Relaxed surfaces of La2NdAl2Ga3O12 (I41/acd)

Miller indices refer to the conventional cell with roughly a = 12.5 Å, c = 12.5 Å. A slab's termination, or an adsorbate's site, needn't be the most stable one. Unless it was free, the lattice is the bulk crystal's, which may come from another functional.

A (001) slab (16 Al, 24 Ga, 16 La, 8 Nd and 96 O atoms), relaxed in r2SCAN with the first 68 atoms held:
160
Lattice="12.4877 0 0 0 12.4877 0 0 0 28.1365" pbc="T T F"
O 1.804 0.392 11.907
O 10.683 5.852 11.907
O 4.439 6.636 11.907
O 8.048 12.096 11.907
O 11.907 1.812 12.134
O 0.581 4.432 12.134
O 6.824 8.056 12.134
O 5.663 10.676 12.134
Al 0 0 12.506
Al 6.244 0 12.506
Ga 3.122 1.562 12.506
La 9.366 1.565 12.506
La 3.122 4.679 12.506
Ga 9.366 4.682 12.506
Al 0 6.244 12.506
Al 6.244 6.244 12.506
Ga 3.122 7.806 12.506
La 9.366 7.809 12.506
La 3.122 10.923 12.506
Ga 9.366 10.925 12.506
O 6.824 1.812 12.878
O 5.663 4.432 12.878
O 11.907 8.056 12.878
O 0.581 10.676 12.878
O 4.439 0.392 13.105
O 8.048 5.852 13.105
O 1.804 6.636 13.105
O 10.683 12.096 13.105
O 2.505 2.728 13.822
O 9.982 3.516 13.822
O 3.739 8.972 13.822
O 8.749 9.759 13.822
Nd 0 3.122 14.068
Ga 6.244 3.122 14.068
Ga 0 9.366 14.068
Nd 6.244 9.366 14.068
O 0.394 0.617 14.314
O 12.094 5.627 14.314
O 5.85 6.86 14.314
O 6.638 11.871 14.314
O 8.974 1.318 15.032
O 3.514 4.926 15.032
O 9.758 7.561 15.032
O 2.73 11.17 15.032
O 4.934 2.541 15.258
O 7.554 3.703 15.258
O 1.31 8.785 15.258
O 11.178 9.946 15.258
Ga 1.56 0 15.63
La 4.687 0 15.63
Ga 7.803 0 15.63
La 10.931 0 15.63
Al 3.122 3.122 15.63
Al 9.366 3.122 15.63
La 1.557 6.244 15.63
Ga 4.684 6.244 15.63
La 7.801 6.244 15.63
Ga 10.928 6.244 15.63
Al 3.122 9.366 15.63
Al 9.366 9.366 15.63
O 11.178 2.541 16.003
O 1.31 3.703 16.003
O 7.554 8.785 16.003
O 4.934 9.946 16.003
O 2.73 1.318 16.229
O 9.758 4.926 16.229
O 3.514 7.561 16.229
O 8.974 11.17 16.229
O 5.954 1.14 7.951
O 6.534 5.104 7.951
O 0.29 7.384 7.951
O 12.198 11.348 7.951
Ga 6.244 3.122 8.099
Ga 0 9.366 8.099
O 3.269 1.459 8.739
O 9.219 4.784 8.739
O 2.975 7.703 8.739
O 9.513 11.028 8.739
O 7.728 2.62 9.109
O 4.76 3.623 9.109
O 11.004 8.864 9.109
O 1.484 9.867 9.109
Ga 4.68 0.423 9.202
Ga 7.808 5.821 9.202
Ga 1.564 6.667 9.202
Ga 10.924 12.064 9.202
La 1.517 0.016 9.256
La 10.97 6.227 9.256
La 4.726 6.26 9.256
La 7.761 12.471 9.256
Al 3.017 3.087 9.548
Al 9.471 3.157 9.548
Al 3.227 9.331 9.548
Al 9.26 9.4 9.548
O 9.891 1.203 9.581
O 2.596 5.041 9.581
O 8.84 7.447 9.581
O 3.647 11.285 9.581
O 1.324 2.496 9.805
O 11.164 3.748 9.805
O 4.92 8.74 9.805
O 7.568 9.992 9.805
O 5.841 0.637 10.682
O 6.647 5.607 10.682
O 0.403 6.88 10.682
O 12.085 11.851 10.682
Ga 0 3.122 10.866
Ga 6.244 9.366 10.866
Nd 6.244 3.122 11
Nd 0 9.366 11
O 3.723 2.764 11.247
O 8.765 3.479 11.247
O 2.521 9.008 11.247
O 9.967 9.723 11.247
O 6.654 0.662 16.862
O 5.833 5.581 16.862
O 12.077 6.906 16.862
O 0.41 11.825 16.862
Ga 0 3.122 17.183
Ga 6.244 9.366 17.183
Nd 6.244 3.122 17.375
Nd 0 9.366 17.375
O 8.76 2.754 17.459
O 3.727 3.49 17.459
O 9.971 8.998 17.459
O 2.517 9.733 17.459
O 10.7 0.44 18.128
O 1.788 5.803 18.128
O 8.032 6.684 18.128
O 4.456 12.047 18.128
Al 6.31 0.128 18.53
O 0.461 1.777 18.478
O 12.026 4.467 18.478
Al 6.178 6.116 18.53
Al 12.421 6.372 18.53
O 5.783 8.02 18.478
O 6.705 10.711 18.478
Al 0.066 12.36 18.53
La 3.203 1.572 18.808
Ga 9.375 1.569 18.766
Ga 3.112 4.675 18.766
La 9.285 4.671 18.808
La 3.041 7.816 18.808
Ga 9.356 7.813 18.766
Ga 3.131 10.919 18.766
La 9.447 10.915 18.808
O 5.524 1.649 19.056
O 6.964 4.595 19.056
O 0.72 7.893 19.056
O 11.768 10.839 19.056
O 8.038 0.351 19.242
O 4.45 5.893 19.242
O 10.693 6.595 19.242
O 1.794 12.137 19.242
O 10.228 2.694 19.993
O 2.259 3.55 19.993
O 8.503 8.937 19.993
O 3.984 9.794 19.993
Nd 0 3.122 20.202
Nd 6.244 9.366 20.202

A (110) slab (16 Al, 24 Ga, 16 La, 8 Nd and 96 O atoms), relaxed in r2SCAN with the first 88 atoms held:
160
Lattice="10.8172 0 0 -3.5989 10.201 0 0 0 33.3002" pbc="T T F"
O 7.39 4.037 12.077
O 5.237 6.164 12.077
Al 0 0 12.235
Al 5.409 0 12.235
Al -1.799 5.1 12.235
Al 3.609 5.1 12.235
O 1.982 4.037 12.393
O -0.172 6.164 12.393
O 6.582 1.385 12.949
O 6.045 8.816 12.949
O 9.651 1.281 13.106
O 2.976 8.92 13.106
O 4.531 3.715 13.234
O 8.096 6.486 13.234
La 2.703 1.914 13.336
Ga 6.313 3.187 13.338
Ga 6.314 7.014 13.338
La -0.894 8.287 13.336
O 4.248 0.088 13.788
O -2.438 10.113 13.788
O -1.304 4.294 13.927
O 3.113 5.907 13.927
Nd 8.113 0 14.443
Ga -0.9 2.55 14.443
Nd 0.905 5.1 14.443
Ga 2.709 7.651 14.443
O 0.879 2.749 14.958
O 0.931 7.452 14.958
O 6.744 3.616 15.097
O 5.883 6.585 15.097
Ga 4.508 0.637 15.547
La 4.508 4.464 15.549
La 8.119 5.736 15.549
Ga -2.699 9.564 15.547
O 3.418 2.142 15.652
O -1.609 8.059 15.652
O 8.809 1.877 15.779
O 3.818 8.324 15.779
O 6.297 0.983 15.936
O 6.329 9.218 15.936
O 2.266 4.439 16.492
O -0.456 5.762 16.492
Al 1.805 2.55 16.65
Al 7.213 2.55 16.65
Al 0.005 7.651 16.65
Al 5.414 7.651 16.65
O 1.343 0.662 16.808
O 0.466 9.539 16.808
O 8.129 4.117 17.365
O 4.498 6.084 17.365
O 5.617 3.224 17.521
O 7.01 6.977 17.521
O 0.191 2.959 17.649
O 1.619 7.242 17.649
La 9.918 0.636 17.751
Ga -0.899 4.463 17.753
Ga 2.709 5.738 17.753
La 2.708 9.565 17.751
O 7.682 1.485 18.203
O 4.944 8.716 18.203
O 2.73 2.351 18.342
O -0.921 7.85 18.342
Nd 2.704 0 18.858
Ga 4.509 2.55 18.858
Nd 6.313 5.1 18.858
Ga -2.699 7.651 18.858
O 4.913 0.807 19.373
O -3.103 9.394 19.373
O -0.638 5.012 19.512
O 2.448 5.189 19.512
Ga 8.113 1.913 19.962
La 0.906 3.186 19.964
La 0.904 7.015 19.964
Ga 4.513 8.288 19.962
O 9.895 1.386 20.067
O 2.732 8.815 20.067
O 4.775 3.819 20.194
O 7.852 6.382 20.194
O 7.845 3.716 20.351
O 4.782 6.485 20.351
O 1.628 1.063 20.908
O 0.182 9.138 20.908
Al 0 0 21.065
Al 5.409 0 21.065
Al -1.799 5.1 21.065
Al 3.609 5.1 21.065
O 7.036 1.063 21.223
O 5.591 9.138 21.223
O 0.342 0.095 8.096
O 7.631 4.802 8.257
Al 5.339 7.931 8.311
O 4.519 6.456 8.37
O 1.444 9.431 8.414
O 4.56 9.498 8.447
O 3.4 2.382 8.69
La -1.16 4.556 8.782
Ga 9.664 0.53 8.899
O 9.119 2.237 8.945
La 2.854 4.784 8.866
Ga 6.393 0.2 9.03
O -1.174 8.555 9.031
O 0.776 6.535 9.298
Al 0.516 8.319 9.344
Nd 2.014 0.692 9.419
O 6.292 2.025 9.374
O 1.061 3.557 9.425
O 6.574 7.674 9.489
Nd 6.378 5.26 9.964
Ga 4.608 2.335 10.06
Ga -2.47 7.831 10.115
O 4.334 4.131 10.583
O 8.575 6.049 10.6
O 9.605 0.033 10.751
O 3.057 10.058 10.834
La 8.199 1.969 11.114
O 2.838 6.263 11.083
Ga 0.745 3.269 11.194
O -0.982 3.828 11.226
Ga 1.072 6.649 11.165
La 4.458 8.295 11.19
O 0.81 8.523 11.19
O 4.148 1.099 11.355
O -2.361 9.065 11.447
O 1.051 1.479 11.504
O -0.749 6.579 21.796
O -0.561 3.965 21.853
O 2.348 6.2 21.946
Ga 2.871 1.549 22.135
La 6.258 3.195 22.11
O 2.609 3.423 22.11
Ga -1.055 8.37 22.106
O -2.782 8.929 22.074
O 4.637 1.162 22.218
La 6.4 7.07 22.186
O 4.857 4.958 22.466
O 7.806 5.134 22.549
O 10.374 0.949 22.701
O 2.535 9.232 22.717
Ga -0.671 2.73 23.185
Ga 2.808 7.435 23.241
Nd 8.178 0.159 23.336
O 8.373 2.574 23.811
Nd 0.214 5.792 23.882
O 4.493 7.126 23.926
O -0.739 8.657 23.875
O 2.576 1.435 24.002
Al 2.315 3.218 23.957
O 0.625 3.455 24.269
Ga 4.593 5.3 24.27
Ga 7.864 5.63 24.401
O 7.319 7.338 24.355
La 1.055 9.885 24.434
La -2.96 9.656 24.518
O 1.601 7.482 24.611
O 6.318 1.356 24.93
O 3.244 4.331 24.886
O 6.359 4.397 24.853
Al 7.139 2.831 24.989
O 5.832 9.903 25.043
O -1.457 5.196 25.204

A (001) slab (16 Al, 24 Ga, 16 La, 8 Nd and 96 O atoms), relaxed in r2SCAN with the first 68 atoms held:
160
Lattice="12.4877 0 0 0 12.4877 0 0 0 27.8905" pbc="T T F"
O 3.514 1.318 11.907
O 8.974 4.926 11.907
O 2.73 7.561 11.907
O 9.758 11.17 11.907
O 7.554 2.541 12.134
O 4.934 3.703 12.134
O 11.178 8.785 12.134
O 1.31 9.946 12.134
La 1.557 0 12.506
Ga 4.684 0 12.506
La 7.801 0 12.506
Ga 10.928 0 12.506
Al 3.122 3.122 12.506
Al 9.366 3.122 12.506
Ga 1.56 6.244 12.506
La 4.687 6.244 12.506
Ga 7.803 6.244 12.506
La 10.931 6.244 12.506
Al 3.122 9.366 12.506
Al 9.366 9.366 12.506
O 1.31 2.541 12.878
O 11.178 3.703 12.878
O 4.934 8.785 12.878
O 7.554 9.946 12.878
O 9.758 1.318 13.105
O 2.73 4.926 13.105
O 8.974 7.561 13.105
O 3.514 11.17 13.105
O 5.85 0.617 13.822
O 6.638 5.627 13.822
O 0.394 6.86 13.822
O 12.094 11.871 13.822
Ga 0 3.122 14.068
Nd 6.244 3.122 14.068
Nd 0 9.366 14.068
Ga 6.244 9.366 14.068
O 3.739 2.728 14.314
O 8.749 3.516 14.314
O 2.505 8.972 14.314
O 9.982 9.759 14.314
O 1.804 0.392 15.032
O 10.683 5.852 15.032
O 4.439 6.636 15.032
O 8.048 12.096 15.032
O 11.907 1.812 15.258
O 0.581 4.432 15.258
O 6.824 8.056 15.258
O 5.663 10.676 15.258
Al 0 0 15.63
Al 6.244 0 15.63
Ga 3.122 1.562 15.63
La 9.366 1.565 15.63
La 3.122 4.679 15.63
Ga 9.366 4.682 15.63
Al 0 6.244 15.63
Al 6.244 6.244 15.63
Ga 3.122 7.806 15.63
La 9.366 7.809 15.63
La 3.122 10.923 15.63
Ga 9.366 10.925 15.63
O 6.824 1.812 16.003
O 5.663 4.432 16.003
O 11.907 8.056 16.003
O 0.581 10.676 16.003
O 4.439 0.392 16.229
O 8.048 5.852 16.229
O 1.804 6.636 16.229
O 10.683 12.096 16.229
Ga 0 3.122 7.58
Ga 6.244 9.366 7.58
Nd 6.244 3.122 7.924
Nd 0 9.366 7.924
O 8.51 2.715 8.133
O 3.978 3.529 8.133
O 10.221 8.959 8.133
O 2.266 9.772 8.133
O 10.699 0.357 8.833
O 1.788 5.887 8.833
O 8.032 6.601 8.833
O 4.456 12.13 8.833
O 0.598 1.794 8.969
O 11.889 4.45 8.969
O 5.645 8.038 8.969
O 6.842 10.694 8.969
Ga 9.336 1.544 9.329
Ga 3.152 4.7 9.329
Ga 9.396 7.788 9.329
Ga 3.092 10.944 9.329
La 3.141 1.6 9.404
La 9.347 4.644 9.404
La 3.103 7.844 9.404
La 9.385 10.887 9.404
Al 12.409 0.172 9.557
O 5.776 1.771 9.642
O 6.711 4.473 9.642
Al 0.079 6.072 9.557
Al 6.323 6.416 9.557
O 0.468 8.015 9.642
O 12.02 10.716 9.642
Al 6.165 12.315 9.557
O 7.998 0.338 9.829
O 4.49 5.906 9.829
O 10.734 6.582 9.829
O 1.754 12.149 9.829
O 9.961 2.719 10.644
O 2.527 3.525 10.644
O 8.771 8.963 10.644
O 3.717 9.769 10.644
Nd 0 3.122 10.964
Ga 6.244 3.122 10.976
Ga 0 9.366 10.976
Nd 6.244 9.366 10.964
O 12.077 0.673 11.224
O 0.411 5.571 11.224
O 6.655 6.917 11.224
O 5.833 11.815 11.224
O 2.42 2.745 16.805
O 10.068 3.499 16.805
O 3.824 8.988 16.805
O 8.663 9.743 16.805
Ga 6.244 3.122 17.311
Ga 0 9.366 17.311
O 0.355 0.615 17.385
Nd 0 3.122 17.422
O 12.133 5.629 17.385
O 5.889 6.859 17.385
Nd 6.244 9.366 17.422
O 6.599 11.872 17.385
O 8.951 1.288 18.115
O 3.537 4.956 18.115
O 9.781 7.532 18.115
O 2.707 11.2 18.115
O 4.818 2.566 18.271
O 7.67 3.678 18.271
O 1.426 8.81 18.271
O 11.062 9.922 18.271
Al 3.101 3.091 18.487
Al 9.386 3.153 18.487
Al 3.142 9.335 18.487
Al 9.345 9.397 18.487
Ga 1.553 0.072 18.712
Ga 10.935 6.171 18.712
Ga 4.691 6.316 18.712
Ga 7.797 12.415 18.712
La 4.728 0.139 18.939
La 7.76 6.105 18.939
La 1.516 6.383 18.939
La 10.972 12.349 18.939
O 10.937 2.375 19.022
O 1.55 3.869 19.022
O 7.794 8.619 19.022
O 4.693 10.113 19.022
O 2.733 1.409 19.181
O 9.754 4.834 19.181
O 3.51 7.653 19.181
O 8.977 11.078 19.181
O 6.62 0.412 19.988
O 5.868 5.832 19.988
O 12.112 6.656 19.988
O 0.376 12.076 19.988

A (100) slab (16 Al, 24 Ga, 16 La, 8 Nd and 96 O atoms), relaxed in r2SCAN with the first 68 atoms held:
160
Lattice="12.4877 0 0 0 12.4965 0 0 0 28.1302" pbc="T T F"
O 8.056 0.372 11.926
O 4.432 5.876 11.926
O 10.676 6.621 11.926
O 1.812 12.124 11.926
O 5.627 1.808 12.113
O 6.86 4.44 12.113
O 0.617 8.056 12.113
O 11.871 10.688 12.113
Al 0 0 12.507
Al 6.244 0 12.507
Nd 3.122 1.562 12.507
Ga 9.366 1.562 12.507
Ga 3.122 4.686 12.507
Nd 9.366 4.686 12.507
Al 0 6.248 12.507
Al 6.244 6.248 12.507
Nd 3.122 7.81 12.507
Ga 9.366 7.81 12.507
Ga 3.122 10.934 12.507
Nd 9.366 10.934 12.507
O 0.617 1.808 12.9
O 11.871 4.44 12.9
O 5.627 8.056 12.9
O 6.86 10.688 12.9
O 10.676 0.372 13.087
O 1.812 5.876 13.087
O 8.056 6.621 13.087
O 4.432 12.124 13.087
O 8.785 2.752 13.817
O 3.703 3.496 13.817
O 9.946 9 13.817
O 2.541 9.745 13.817
Ga 0 3.124 14.066
La 6.244 3.124 14.064
La 0 9.372 14.064
Ga 6.244 9.372 14.066
O 6.636 0.599 14.311
O 5.852 5.649 14.311
O 12.096 6.847 14.311
O 0.392 11.898 14.311
O 2.728 1.316 15.012
O 9.759 4.932 15.012
O 3.516 7.564 15.012
O 8.972 11.181 15.012
O 11.17 2.525 15.236
O 1.318 3.723 15.236
O 7.561 8.774 15.236
O 4.926 9.971 15.236
Ga 1.562 0 15.629
La 4.679 0 15.629
Ga 7.806 0 15.629
La 10.923 0 15.629
Al 3.122 3.124 15.629
Al 9.366 3.124 15.629
La 1.565 6.248 15.629
Ga 4.682 6.248 15.629
La 7.809 6.248 15.629
Ga 10.925 6.248 15.629
Al 3.122 9.372 15.629
Al 9.366 9.372 15.629
O 4.926 2.525 16.021
O 7.561 3.723 16.021
O 1.318 8.774 16.021
O 11.17 9.971 16.021
O 8.972 1.316 16.245
O 3.516 4.932 16.245
O 9.759 7.564 16.245
O 2.728 11.181 16.245
La 0 9.372 7.809
Ga 0 3.124 7.889
O 5.823 0.441 8.089
O 6.665 5.807 8.089
O 0.435 7.134 8.195
O 12.052 11.61 8.195
O 1.262 2.132 8.422
O 11.225 4.116 8.422
O 9.98 1.536 8.84
O 2.508 4.712 8.84
O 9.063 7.648 8.963
O 3.425 11.097 8.963
O 4.736 8.605 9.065
O 7.752 10.14 9.065
La 7.683 0.056 9.192
La 4.805 6.192 9.192
Ga 7.828 6.273 9.34
Ga 4.66 12.471 9.34
Ga 10.931 0.031 9.419
Ga 1.557 6.217 9.419
La 10.929 6.398 9.397
La 1.558 12.346 9.397
O 11.161 8.957 9.635
Al 3.227 9.33 9.621
Al 9.261 9.414 9.621
O 1.326 9.788 9.635
Al 9.25 3.007 9.654
Al 3.238 3.241 9.654
O 3.389 1.401 9.887
O 7.611 2.477 9.854
O 4.877 3.771 9.854
O 9.099 4.848 9.887
O 2.672 7.507 10.057
O 9.816 11.238 10.057
O 12.162 0.651 10.709
O 0.326 5.597 10.709
O 6.671 6.825 10.716
La 6.244 9.372 10.684
O 5.817 11.92 10.716
Ga 6.244 3.124 10.865
Ga 0 9.372 10.94
La 0 3.124 11.001
O 10.072 2.777 11.261
O 2.416 3.471 11.261
O 8.795 9.014 11.29
O 3.693 9.731 11.29
O 0.375 0.571 16.88
O 12.113 5.677 16.88
O 5.844 6.867 16.876
O 6.644 11.878 16.876
La 6.244 9.372 17.127
Ga 6.244 3.124 17.171
Ga 0 9.372 17.337
O 2.556 2.752 17.447
La 0 3.124 17.443
O 9.932 3.497 17.447
O 3.766 9.031 17.448
O 8.721 9.714 17.448
O 4.427 0.307 18.22
O 8.061 5.941 18.22
O 6.624 1.812 18.423
O 5.864 4.436 18.423
O 11.819 8.017 18.411
O 0.669 10.728 18.411
Al 6.211 6.263 18.527
O 2.005 6.912 18.475
O 10.483 11.832 18.475
Al 6.277 12.482 18.527
Al 12.367 6.262 18.592
Al 0.121 12.483 18.592
Nd 9.443 1.524 18.747
Nd 3.045 4.724 18.747
Ga 3.144 1.576 18.777
Ga 9.344 4.672 18.777
Nd 9.4 7.852 18.777
Nd 3.088 10.893 18.777
Ga 3.557 7.831 18.94
Ga 8.931 10.914 18.94
O 11.723 1.526 18.987
O 0.764 4.723 18.987
O 6.752 7.896 19.103
O 5.736 10.849 19.103
O 1.834 0.377 19.266
O 10.653 5.872 19.266
O 4.604 6.355 19.353
O 7.884 12.39 19.353
O 3.99 2.763 19.941
O 8.497 3.486 19.941
Ga 6.244 9.372 20.075
O 4.243 9.091 20.187
O 8.245 9.654 20.187
La 6.244 3.124 20.269

A (101) slab (16 Al, 24 Ga, 16 La, 8 Nd and 96 O atoms), relaxed in r2SCAN with the first 94 atoms held:
160
Lattice="10.8172 0 0 -3.6091 10.1974 0 0 0 34.0212" pbc="T T F"
O 4.958 0.801 12.079
O -3.13 9.378 12.094
O -0.628 4.978 12.248
O 2.441 5.166 12.237
Ga 8.123 1.905 12.688
Nd 0.91 3.18 12.689
La 0.911 7.002 12.686
Ga 4.514 8.279 12.689
O 9.912 1.395 12.794
O 2.735 8.825 12.775
O 4.775 3.791 12.94
O 7.85 6.403 12.951
O 7.862 3.702 13.093
O 4.78 6.486 13.119
O 1.606 1.084 13.646
O 0.196 9.121 13.647
Al -1.794 5.091 13.793
Al 3.614 5.091 13.793
Al -3.599 10.19 13.793
Al 1.81 10.19 13.793
O 7.033 1.062 13.939
O 5.622 9.099 13.941
O 2.448 3.697 14.467
O -0.633 6.48 14.494
O -0.621 3.78 14.635
O 2.453 6.392 14.646
O 4.493 1.358 14.812
O -2.683 8.788 14.793
Ga 2.715 1.904 14.897
La 6.318 3.181 14.9
Nd 6.319 7.003 14.897
Ga -0.894 8.278 14.898
O 4.787 5.017 15.35
O 7.857 5.205 15.338
O 10.358 0.805 15.493
O 2.271 9.382 15.507
Ga -0.89 2.542 16.002
La 0.909 5.087 16.002
Ga 2.714 7.641 16.002
La 4.513 10.186 16.002
O 8.145 2.369 16.51
O 4.503 7.804 16.496
O 2.311 1.479 16.665
O -0.451 8.72 16.653
Nd 4.519 0.629 17.106
Ga 4.519 4.452 17.105
Ga 8.123 5.727 17.106
La -2.693 9.55 17.103
O 5.596 2.936 17.21
O 7.015 7.222 17.191
O 0.187 3.209 17.368
O 1.624 6.979 17.357
O 2.737 4.098 17.509
O -0.916 6.074 17.536
O 6.728 0.672 18.062
O 5.888 9.517 18.064
Al 1.815 2.54 18.21
Al 7.223 2.54 18.21
Al 0.01 7.639 18.21
Al 5.419 7.639 18.21
O 7.719 4.409 18.357
O 4.95 5.761 18.356
O 0.893 0.982 18.91
O 0.936 9.204 18.884
O 3.442 1.872 19.052
O -1.604 8.299 19.063
O 8.851 2.145 19.209
O 3.823 8.056 19.228
Ga 9.928 0.628 19.315
Nd -0.89 4.452 19.314
La 2.714 5.728 19.317
Ga 2.715 9.551 19.314
O 1.319 3.602 19.755
O 0.471 6.558 19.766
O 6.301 2.712 19.909
O 6.335 7.474 19.924
Ga 4.52 2.538 20.418
La 6.325 5.092 20.418
Ga -2.694 7.637 20.418
La -0.889 10.191 20.418
O 4.089 4.276 20.927
O 8.567 5.896 20.912
O 9.659 0.063 21.07
O 2.981 10.073 21.082
La 8.129 1.9 21.52
Ga 0.915 3.176 21.522
Ga 0.915 7 21.521
Nd 4.519 8.275 21.522
O -0.863 3.722 21.608
O 2.704 6.49 21.627
O 4.251 1.3 21.785
O -2.433 8.886 21.773
O 0.654 8.798 21.926
O 1.181 1.384 21.953
O 6.734 3.697 7.986
O 5.921 6.514 7.981
La 4.593 4.474 8.178
Ga 4.257 0.685 8.302
Nd 8.044 5.729 8.301
O -1.5 7.906 8.347
Ga -2.409 9.487 8.298
O 3.336 2.258 8.367
O 6.068 1.065 8.811
O 6.595 9.11 8.809
O 2.412 4.383 9.288
O -0.574 5.804 9.306
O 1.396 0.738 9.533
Al 6.905 2.627 9.454
Al 5.719 7.557 9.452
O 0.453 9.444 9.543
Al 1.992 2.617 9.566
Al -0.145 7.575 9.551
O 8.163 4.042 10.041
O 4.498 6.136 10.047
O 1.631 7.266 10.248
O 0.24 2.944 10.286
O 5.451 3.293 10.288
O 7.19 6.891 10.285
La 9.973 0.569 10.444
Ga -0.88 4.442 10.471
Ga 2.722 5.741 10.46
Nd 2.641 9.642 10.484
O 7.7 1.502 10.838
O 4.881 8.675 10.812
O 2.719 2.366 11.22
O -0.91 7.83 11.19
La 6.31 5.093 11.638
Ga 4.488 2.546 11.663
Ga -2.668 7.64 11.673
La -0.9 10.196 11.68
O 7.34 4.029 22.488
O 5.276 6.16 22.467
O 2.023 3.992 22.741
Al -1.738 5.095 22.708
Al 3.587 5.078 22.704
Al -3.54 10.185 22.672
Al 1.76 10.163 22.679
O -0.172 6.176 22.762
O 9.65 1.195 23.42
O 6.571 1.411 23.397
Ga 6.575 7.009 23.435
O 6.073 8.744 23.354
O 3.022 8.955 23.414
Ga 6.062 3.145 23.456
O 4.43 3.691 23.719
O 8.198 6.449 23.715
Nd 2.673 1.812 23.853
La -0.842 8.373 23.959
O 4.175 0.083 24.085
O -2.351 10.107 24.094
O -1.212 4.196 24.216
O 3.075 5.949 24.223
La 0.936 5.072 24.714
Ga -0.805 2.48 24.758
Ga 2.689 7.666 24.758
La 4.529 10.182 25.012
O 0.973 2.75 25.19
O 0.923 7.392 25.233
O 8.84 1.798 25.983
O 3.878 8.346 25.969
